Relaxed crystal structures

CuGaI4 (I-4), relaxed in HSEsol:
{"group": "I-4", "cell": {"a": 6.211, "c": 11.276}, "sites": [["Cu", "2a", 0, 0, 0], ["Ga", "2c", 0, 0.5, 0.25], ["I", "8g", 0.2404, 0.2598, 0.3776]]}

CsGaI4 (Pnma), relaxed in HSEsol:
{"group": "Pnma", "cell": {"a": 12.971, "b": 8.144, "c": 10.781}, "sites": [["Cs", "4c", 0.1803, 0.25, 0.158], ["Ga", "4c", 0.0646, 0.25, 0.6965], ["I", "4c", 0.8823, 0.25, 0.6147], ["I", "4c", 0.2042, 0.25, 0.5327], ["I", "8d", 0.0896, 0.9978, 0.8345]]}

SrI2 (Pbca), relaxed in HSEsol:
{"group": "Pbca", "cell": {"a": 15.184, "b": 8.165, "c": 7.865}, "sites": [["Sr", "8c", 0.1099, 0.4492, 0.2746], ["I", "8c", 0.2016, 0.1048, 0.1596], ["I", "8c", 0.9663, 0.2685, 0.0049]]}

BaSrI4 (P2/m), relaxed in HSEsol:
{"group": "P2/m", "cell": {"a": 8.564, "b": 4.916, "c": 7.067, "beta": 89.45}, "sites": [["Sr", "1a", 0, 0, 0], ["Ba", "1e", 0.5, 0.5, 0], ["I", "2m", 0.3171, 0, 0.2521], ["I", "2n", 0.843, 0.5, 0.2439]]}

BaSrI4 (I41/amd), relaxed in HSEsol:
{"group": "I4_1/amd", "origin": 2, "cell": {"a": 8.047, "c": 16.125}, "sites": [["Ba", "4a", 0, 0.75, 0.125], ["Sr", "4b", 0, 0.25, 0.375], ["I", "16f", 0.258, 0, 0]]}

BaSrI4 (Pmc21), relaxed in HSEsol:
{"group": "Pmc2_1", "cell": {"a": 5.068, "b": 8.549, "c": 12.368}, "sites": [["Sr", "2a", 0, 0.8827, 0.16], ["Ba", "2b", 0.5, 0.6182, 0.8185], ["I", "2a", 0, 0.6399, 0.3676], ["I", "2a", 0, 0.1209, 0.3834], ["I", "2b", 0.5, 0.8818, 0.6108], ["I", "2b", 0.5, 0.3641, 0.5993]]}

BaCaI4 (P212121), relaxed in HSEsol:
{"group": "P2_12_12_1", "cell": {"a": 15.256, "b": 8.134, "c": 7.937}, "sites": [["Ca", "4a", 0.1069, 0.4548, 0.2758], ["Ba", "4a", 0.8849, 0.5572, 0.7262], ["I", "4a", 0.1903, 0.1173, 0.1814], ["I", "4a", 0.7857, 0.9084, 0.8679], ["I", "4a", 0.9613, 0.2685, 0.0138], ["I", "4a", 0.0281, 0.7369, 0.0073]]}

BaSrI4 (P21/c), relaxed in HSEsol:
{"group": "P2_1/c", "cell": {"a": 8.385, "b": 7.984, "c": 15.412, "beta": 90.7}, "sites": [["Sr", "4e", 0.4503, 0.2717, 0.1083], ["Ba", "4e", 0.949, 0.2295, 0.8888], ["I", "4e", 0.1038, 0.1778, 0.191], ["I", "4e", 0.5975, 0.3537, 0.7941], ["I", "4e", 0.2766, 0.0029, 0.9661], ["I", "4e", 0.7579, 0.4959, 0.0345]]}

BaSrI4 (Pca21), relaxed in HSEsol:
{"group": "Pca2_1", "cell": {"a": 7.996, "b": 8.354, "c": 15.509}, "sites": [["Sr", "4a", 0.2684, 0.1992, 0.1099], ["Ba", "4a", 0.7238, 0.2988, 0.8896], ["I", "4a", 0.1467, 0.8619, 0.1991], ["I", "4a", 0.8267, 0.6561, 0.7991], ["I", "4a", -0.0025, 0.0194, 0.9725], ["I", "4a", 0.9897, 0.4832, 0.0392]]}
